Relaxed crystal structures

Zn3Ge3N4 (P-3m1), relaxed in r2SCAN:
{"group": "P-3m1", "cell": {"a": 2.991, "c": 18.489}, "sites": [["Zn", "1a", 0, 0, 0], ["Zn", "2d", "1/3", "2/3", 0.1114], ["Ge", "1b", 0, 0, 0.5], ["Ge", "2d", "1/3", "2/3", 0.6562], ["N", "2c", 0, 0, 0.3108], ["N", "2d", "1/3", "2/3", 0.5553]]}

Zn3Ge3N4 (P-3m1), relaxed in r2SCAN:
{"group": "P-3m1", "cell": {"a": 6.25, "c": 7.684}, "sites": [["Zn", "1a", 0, 0, 0], ["Zn", "3e", 0.5, 0, 0], ["Zn", "2d", "1/3", "2/3", 0.6614], ["Ge", "6i", 0.1718, 0.8282, 0.3551], ["N", "2c", 0, 0, 0.2496], ["N", "6i", 0.4936, 0.5064, 0.2404]]}

Zn3Ge3N4 (P1), relaxed in r2SCAN:
{"group": "P1", "cell": {"a": 5.474, "b": 5.209, "c": 36.687, "alpha": 93.66, "beta": 93.51, "gamma": 89.87}, "sites": [["Zn", "1a", 0.089, 0.006, 0.022], ["N", "1a", 0.1048, 0.3997, 0.0246], ["Ge", "1a", 0.4281, 0.5067, 0.0221], ["N", "1a", 0.4371, 0.8636, 0.0194], ["Zn", "1a", 0.6069, 0.0254, 0.066], ["N", "1a", 0.6206, 0.4167, 0.063], ["Ge", "1a", 0.9459, 0.526, 0.0657], ["N", "1a", 0.9571, 0.8852, 0.0684], ["Ge", "1a", 0.1171, 0.0454, 0.1098], ["N", "1a", 0.1062, 0.4022, 0.1069], ["Zn", "1a", 0.4559, 0.5447, 0.1095], ["N", "1a", 0.4428, 0.9385, 0.1123], ["Ge", "1a", 0.6351, 0.0652, 0.1535], ["N", "1a", 0.6263, 0.4243, 0.1558], ["Zn", "1a", 0.9741, 0.5643, 0.1535], ["N", "1a", 0.9586, 0.9557, 0.1507], ["Zn", "1a", 0.161, 0.0838, 0.1972], ["N", "1a", 0.177, 0.4775, 0.1998], ["Ge", "1a", 0.5, 0.5848, 0.1972], ["N", "1a", 0.5096, 0.942, 0.1949], ["Zn", "1a", 0.679, 0.1034, 0.242], ["N", "1a", 0.6927, 0.4936, 0.2379], ["Ge", "1a", 1.0176, 0.6037, 0.2409], ["N", "1a", 1.0292, 0.9629, 0.2436], ["Ge", "1a", 0.19, 0.1224, 0.285], ["N", "1a", 0.178, 0.4793, 0.2822], ["Zn", "1a", 0.5287, 0.6225, 0.2841], ["N", "1a", 0.5141, 1.016, 0.2887], ["Ge", "1a", 0.7026, 0.1498, 0.3309], ["N", "1a", 0.6988, 0.5047, 0.3297], ["Zn", "1a", 0.0327, 0.6374, 0.328], ["N", "1a", 1.0253, 1.0271, 0.325], ["Ge", "1a", 0.5633, 0.987, 0.9782], ["N", "1a", 0.5544, 0.3462, 0.9807], ["Zn", "1a", 0.9024, 0.4863, 0.9783], ["N", "1a", 0.8868, 0.8777, 0.9755], ["Ge", "1a", 0.0453, 0.9675, 0.9345], ["N", "1a", 0.0343, 0.3243, 0.9316], ["Zn", "1a", 0.3842, 0.4668, 0.9343], ["N", "1a", 0.371, 0.8605, 0.937], ["Zn", "1a", 0.5351, 0.9477, 0.8908], ["N", "1a", 0.5487, 0.3388, 0.8877], ["Ge", "1a", 0.8741, 0.4481, 0.8904], ["N", "1a", 0.8852, 0.8073, 0.8931], ["Zn", "1a", 0.0171, 0.9281, 0.8468], ["N", "1a", 0.0328, 0.3219, 0.8492], ["Ge", "1a", 0.3562, 0.429, 0.8467], ["N", "1a", 0.3651, 0.786, 0.8443], ["Ge", "1a", 0.4907, 0.9095, 0.8031], ["N", "1a", 0.4821, 0.2688, 0.8052], ["Zn", "1a", 0.8303, 0.4082, 0.8029], ["N", "1a", 0.8141, 0.7998, 0.8003], ["Ge", "1a", -0.0268, 0.889, 0.7594], ["N", "1a", -0.0374, 0.2457, 0.7561], ["Zn", "1a", 0.3122, 0.389, 0.7585], ["N", "1a", 0.2982, 0.7821, 0.7623], ["Zn", "1a", 0.4614, 0.8688, 0.7159], ["N", "1a", 0.4771, 0.2578, 0.7118], ["Ge", "1a", 0.8005, 0.37, 0.7152], ["N", "1a", 0.8118, 0.729, 0.7179], ["Zn", "1a", -0.0447, 0.8545, 0.6727], ["N", "1a", -0.0404, 0.2426, 0.6736], ["Ge", "1a", 0.2919, 0.3528, 0.6697], ["N", "1a", 0.2867, 0.7093, 0.6713], ["Zn", "1a", 0.4901, 0.6687, 0.3639], ["Zn", "1a", 0.1814, 0.0679, 0.3761], ["Zn", "1a", 0.6595, 0.0876, 0.3974], ["Zn", "1a", 0.1427, 0.5576, 0.3993], ["Ge", "1a", 0.4378, 0.3454, 0.4425], ["Ge", "1a", 0.9252, 0.8527, 0.4404], ["Ge", "1a", 0.6955, 0.6288, 0.4826], ["Ge", "1a", 0.1958, 0.1137, 0.4821], ["Ge", "1a", 0.9707, 0.3998, 0.523], ["Ge", "1a", 0.457, 0.8828, 0.5254], ["Ge", "1a", 0.2358, 0.6485, 0.569], ["Ge", "1a", 0.735, 0.1691, 0.5639], ["Zn", "1a", 0.4693, 0.8077, 0.6309], ["Zn", "1a", 0.8221, 0.3822, 0.6275], ["Zn", "1a", 0.3682, 0.2565, 0.6022], ["Zn", "1a", 0.8667, 0.8052, 0.5992]]}

Zn3Ge3N4 (P1), relaxed in r2SCAN:
{"group": "P1", "cell": {"a": 4.528, "b": 4.548, "c": 49.955, "alpha": 92.48, "beta": 87.27, "gamma": 90.04}, "sites": [["Zn", "1a", 0, 0, 0], ["Ge", "1a", 0.4974, 0.5025, 0.9968], ["N", "1a", 0.2651, 0.2656, 0.0208], ["N", "1a", 0.7078, 0.7589, 0.0207], ["Zn", "1a", 0.9747, 0.5226, 0.0429], ["Ge", "1a", 0.4756, 0.023, 0.0425], ["N", "1a", 0.7127, 0.2506, 0.0647], ["N", "1a", 0.2144, 0.8159, 0.0647], ["Zn", "1a", 0.452, 0.5438, 0.0866], ["Ge", "1a", 0.9522, 0.0436, 0.0866], ["N", "1a", 0.7227, 0.804, 0.1087], ["N", "1a", 0.1584, 0.3042, 0.1087], ["Zn", "1a", 0.429, 0.0645, 0.1306], ["Ge", "1a", 0.929, 0.5645, 0.1306], ["N", "1a", 0.1675, 0.7928, 0.1527], ["N", "1a", 0.6674, 0.3572, 0.1527], ["Zn", "1a", 0.9059, 0.0854, 0.1746], ["Ge", "1a", 0.4059, 0.5854, 0.1746], ["N", "1a", 0.1763, 0.3459, 0.1967], ["N", "1a", 0.6123, 0.8458, 0.1967], ["Zn", "1a", 0.8828, 0.6063, 0.2186], ["Ge", "1a", 0.3828, 0.1063, 0.2186], ["N", "1a", 0.6212, 0.3345, 0.2407], ["N", "1a", 0.1212, 0.899, 0.2407], ["Zn", "1a", 0.3597, 0.6272, 0.2626], ["Ge", "1a", 0.8596, 0.1272, 0.2626], ["N", "1a", 0.6301, 0.8877, 0.2846], ["N", "1a", 0.0661, 0.3876, 0.2846], ["Zn", "1a", 0.3365, 0.1481, 0.3066], ["Ge", "1a", 0.8365, 0.6481, 0.3066], ["N", "1a", 0.0749, 0.8763, 0.3286], ["N", "1a", 0.575, 0.4408, 0.3286], ["Zn", "1a", 0.8134, 0.1689, 0.3505], ["Ge", "1a", 0.3134, 0.669, 0.3506], ["N", "1a", 0.0838, 0.4294, 0.3726], ["N", "1a", 0.5198, 0.9294, 0.3726], ["Zn", "1a", 0.7903, 0.6899, 0.3946], ["Ge", "1a", 0.2903, 0.1899, 0.3946], ["N", "1a", 0.5287, 0.4181, 0.4166], ["N", "1a", 0.0287, 0.9826, 0.4166], ["Zn", "1a", 0.2672, 0.7107, 0.4385], ["Ge", "1a", 0.7672, 0.2108, 0.4386], ["N", "1a", 0.5376, 0.9712, 0.4606], ["N", "1a", -0.0264, 0.4712, 0.4606], ["Zn", "1a", 0.2441, 0.2317, 0.4826], ["Ge", "1a", 0.7441, 0.7317, 0.4825], ["N", "1a", -0.0175, 0.9599, 0.5046], ["N", "1a", 0.4825, 0.5244, 0.5046], ["Zn", "1a", 0.721, 0.2525, 0.5265], ["Ge", "1a", 0.2209, 0.7526, 0.5266], ["N", "1a", -0.0086, 0.513, 0.5486], ["N", "1a", 0.4274, 1.013, 0.5486], ["Zn", "1a", 0.6978, 0.7735, 0.5706], ["Ge", "1a", 0.1979, 0.2734, 0.5705], ["N", "1a", 0.4362, 0.5017, 0.5926], ["N", "1a", -0.0637, 1.0661, 0.5926], ["Zn", "1a", 0.1747, 0.7943, 0.6145], ["Ge", "1a", 0.6747, 0.2944, 0.6145], ["N", "1a", 0.445, 1.0548, 0.6366], ["N", "1a", -0.1188, 0.5548, 0.6366], ["Zn", "1a", 0.1517, 0.3151, 0.6586], ["Ge", "1a", 0.6515, 0.8154, 0.6585], ["N", "1a", -0.109, 1.0436, 0.6806], ["N", "1a", 0.3892, 0.6075, 0.6806], ["Zn", "1a", 0.6309, 0.3368, 0.7012], ["Ge", "1a", 0.1265, 0.8356, 0.7042], ["Ge", "1a", -0.1105, 0.5297, 0.7411], ["Ge", "1a", 0.3277, 1.1791, 0.7407], ["Ge", "1a", 0.5924, 0.8766, 0.7735], ["Ge", "1a", -0.1786, 0.2321, 0.8072], ["Ge", "1a", 0.3219, 0.5353, 0.8053], ["Zn", "1a", 1.003, -0.1235, 0.8399], ["Zn", "1a", 0.4608, 0.628, 0.8553], ["Zn", "1a", 0.3473, 0.141, 0.8848], ["Zn", "1a", 0.9284, 0.3722, 0.8648], ["Zn", "1a", 0.812, -0.137, 0.8915], ["Zn", "1a", 0.2723, 0.6534, 0.911], ["Zn", "1a", 0.7668, 0.3781, 0.917], ["Ge", "1a", 0.3056, 0.8119, 0.9591], ["Ge", "1a", 0.7425, 0.1636, 0.9606]]}

Zn3Ge3N4 (Pc), relaxed in r2SCAN:
{"group": "Pa", "cell": {"a": 5.488, "b": 6.429, "c": 28.999, "beta": 93.17}, "sites": [["Zn", "2a", 0.083, 0.9097, 0], ["Ge", "2a", -0.0437, 0.3135, 0.998], ["N", "2a", 0.0721, 0.8928, 0.0696], ["N", "2a", 0.0356, 0.3571, 0.0623], ["Zn", "2a", 0.8913, 0.6245, 0.0855], ["Ge", "2a", 0.9017, 0.1254, 0.0901], ["N", "2a", 0.899, 0.6092, 0.1572], ["N", "2a", 0.9301, 0.1395, 0.1537], ["Zn", "2a", 0.0865, 0.872, 0.1783], ["Ge", "2a", 0.0821, 0.3774, 0.1777], ["N", "2a", 0.1249, 0.8903, 0.2481], ["N", "2a", 0.0911, 0.3609, 0.2418], ["Zn", "2a", 0.9473, 0.6255, 0.2675], ["Ge", "2a", 0.9553, 0.1249, 0.2673], ["N", "2a", 0.9531, 0.6094, 0.3375], ["N", "2a", 0.9843, 0.1403, 0.3314], ["Zn", "2a", 0.1422, 0.8745, 0.3568], ["Ge", "2a", 0.1345, 0.3757, 0.3569], ["N", "2a", 0.1775, 0.8906, 0.4268], ["N", "2a", 0.143, 0.3599, 0.421], ["Zn", "2a", 1, 0.6258, 0.4463], ["Ge", "2a", 1.0074, 0.1242, 0.4464], ["N", "2a", 1.0055, 0.6095, 0.5164], ["N", "2a", 1.0362, 0.1397, 0.5104], ["Zn", "2a", 0.1944, 0.8744, 0.536], ["Ge", "2a", 0.1867, 0.3754, 0.5358], ["N", "2a", 0.2302, 0.8906, 0.6061], ["N", "2a", 0.1955, 0.3597, 0.5998], ["Zn", "2a", 1.0516, 0.6241, 0.6252], ["Ge", "2a", 1.0605, 0.125, 0.6256], ["N", "2a", 1.0581, 0.6075, 0.6946], ["N", "2a", 1.0883, 0.14, 0.69], ["Zn", "2a", 0.2427, 0.8697, 0.7124], ["Ge", "2a", 0.2421, 0.3766, 0.7177], ["Ge", "2a", 0.214, 0.9115, 0.8016], ["Zn", "2a", 0.2939, 0.3257, 0.8001], ["Ge", "2a", 1.1766, 0.5889, 0.8581], ["Zn", "2a", 1.0555, 0.1356, 0.8657], ["Ge", "2a", 0.7484, 0.8176, 0.9425], ["Zn", "2a", 0.6068, 0.418, 0.9417]]}

Zn3Ge3N4 (P21), relaxed in r2SCAN:
{"group": "P2_1", "cell": {"a": 5.486, "b": 5.217, "c": 35.613, "beta": 89.92}, "sites": [["Zn", "2a", 0.0845, 0.0001, 0.0223], ["N", "2a", 0.0992, 0.3925, 0.0252], ["Ge", "2a", 0.4232, 0.5007, 0.0226], ["N", "2a", 0.433, 0.8586, 0.0198], ["Zn", "2a", 0.584, 0, 0.0674], ["N", "2a", 0.5988, 0.3926, 0.0647], ["Ge", "2a", 0.9228, 0.5007, 0.0672], ["N", "2a", 0.9325, 0.8586, 0.07], ["Ge", "2a", 0.0754, 0.0007, 0.1123], ["N", "2a", 0.066, 0.3585, 0.1096], ["Zn", "2a", 0.4144, 0.5, 0.1123], ["N", "2a", 0.3994, 0.8927, 0.115], ["Ge", "2a", 0.5749, 0.0007, 0.1571], ["N", "2a", 0.5655, 0.3585, 0.16], ["Zn", "2a", 0.9138, 0.5001, 0.1571], ["N", "2a", 0.8989, 0.8925, 0.1543], ["Zn", "2a", 0.0828, 0, 0.2018], ["N", "2a", 0.0977, 0.3924, 0.2046], ["Ge", "2a", 0.4219, 0.5007, 0.2024], ["N", "2a", 0.4311, 0.8585, 0.1995], ["Zn", "2a", 0.5815, 0.0006, 0.2472], ["N", "2a", 0.5969, 0.3928, 0.2446], ["Ge", "2a", 0.9209, 0.5011, 0.2465], ["N", "2a", 0.9292, 0.8588, 0.2492], ["Ge", "2a", 0.0722, 0.0006, 0.2915], ["N", "2a", 0.068, 0.3576, 0.2886], ["Zn", "2a", 0.4131, 0.5, 0.2932], ["N", "2a", 0.3938, 0.8901, 0.2943], ["Ge", "2a", 0.5602, -0.0064, 0.3377], ["N", "2a", 0.5732, 0.3526, 0.3392], ["Zn", "2a", 0.9079, 0.5004, 0.3343], ["N", "2a", 0.8909, 0.8882, 0.3325], ["Ge", "2a", 0.5191, 0.4227, 0.3913], ["Zn", "2a", 0.0201, 0.9144, 0.3849], ["Zn", "2a", 0.4774, 0.8902, 0.4044], ["Ge", "2a", 1.0655, 0.4172, 0.4014], ["Zn", "2a", 0.1145, 0.2383, 0.4897], ["Ge", "2a", 0.7773, 0.1472, 0.4391], ["Ge", "2a", 0.1886, 0.7232, 0.456], ["Zn", "2a", 0.5396, 0.4322, 0.489]]}

Zn3Ge3N4 (P2), relaxed in r2SCAN:
{"group": "P2", "cell": {"a": 4.511, "b": 32.06, "c": 4.518, "beta": 90}, "sites": [["Zn", "1a", 0, 0, 0], ["Zn", "1a", 0, 0.2748, 0], ["Zn", "1a", 0, 0.5495, 0], ["Zn", "1b", 0, 0.0684, 0.5], ["Zn", "1b", 0, 0.3436, 0.5], ["Zn", "1b", 0, 0.6166, 0.5], ["Zn", "1c", 0.5, 0.206, 0], ["Zn", "1c", 0.5, 0.4812, 0], ["Zn", "1c", 0.5, 0.933, 0], ["Zn", "1d", 0.5, 0.1371, 0.5], ["Zn", "1d", 0.5, 0.4124, 0.5], ["Zn", "2e", 0.2288, 0.7945, 0.2977], ["Zn", "2e", 0.2563, 0.7539, 0.8115], ["Ge", "1a", 0, 0.1372, 0], ["Ge", "1a", 0, 0.4124, 0], ["Ge", "1b", 0, 0.206, 0.5], ["Ge", "1b", 0, 0.4812, 0.5], ["Ge", "1b", 0, 0.9279, 0.5], ["Ge", "1c", 0.5, 0.0683, 0], ["Ge", "1c", 0.5, 0.3436, 0], ["Ge", "1c", 0.5, 0.6216, 0], ["Ge", "1d", 0.5, 0.2748, 0.5], ["Ge", "1d", 0.5, 0.5502, 0.5], ["Ge", "1d", 0.5, 0.9993, 0.5], ["Ge", "2e", 0.2798, 0.6795, 0.6752], ["Ge", "2e", 0.3244, 0.8701, 0.2789], ["N", "2e", 0.2183, 0.1716, 0.25], ["N", "2e", 0.2181, 0.4468, 0.2499], ["N", "2e", 0.2464, 0.9653, 0.7213], ["N", "2e", 0.2499, 0.1028, 0.782], ["N", "2e", 0.25, 0.2404, 0.7182], ["N", "2e", 0.25, 0.378, 0.7818], ["N", "2e", 0.2509, 0.5155, 0.7177], ["N", "2e", 0.2785, 0.5843, 0.2465], ["N", "2e", 0.2822, 0.034, 0.2508], ["N", "2e", 0.2817, 0.3092, 0.25]]}

Zn3Ge3N4 (I212121), relaxed in r2SCAN:
{"group": "I2_12_12_1", "cell": {"a": 4.534, "b": 8.761, "c": 25.802}, "sites": [["Zn", "4a", 0.1187, 0, 0.25], ["Zn", "4b", 0.25, 0.1227, 0], ["Zn", "8d", 0.2382, 0.1306, 0.8268], ["Zn", "8d", 0.2415, 0.1293, 0.5905], ["Ge", "4b", 0.25, 0.6262, 0], ["Ge", "4c", 0, 0.25, 0.7449], ["Ge", "8d", 0.1988, 0.395, 0.3198], ["Ge", "8d", 0.2488, 0.3767, 0.0871], ["N", "4c", 0, 0.25, 0.1258], ["N", "4c", 0, 0.25, 0.3616], ["N", "4c", 0, 0.25, 0.5387], ["N", "4c", 0, 0.25, 0.9507], ["N", "8d", 0.028, 0.4977, 0.4558], ["N", "8d", 0.0454, 0.4985, 0.8667]]}
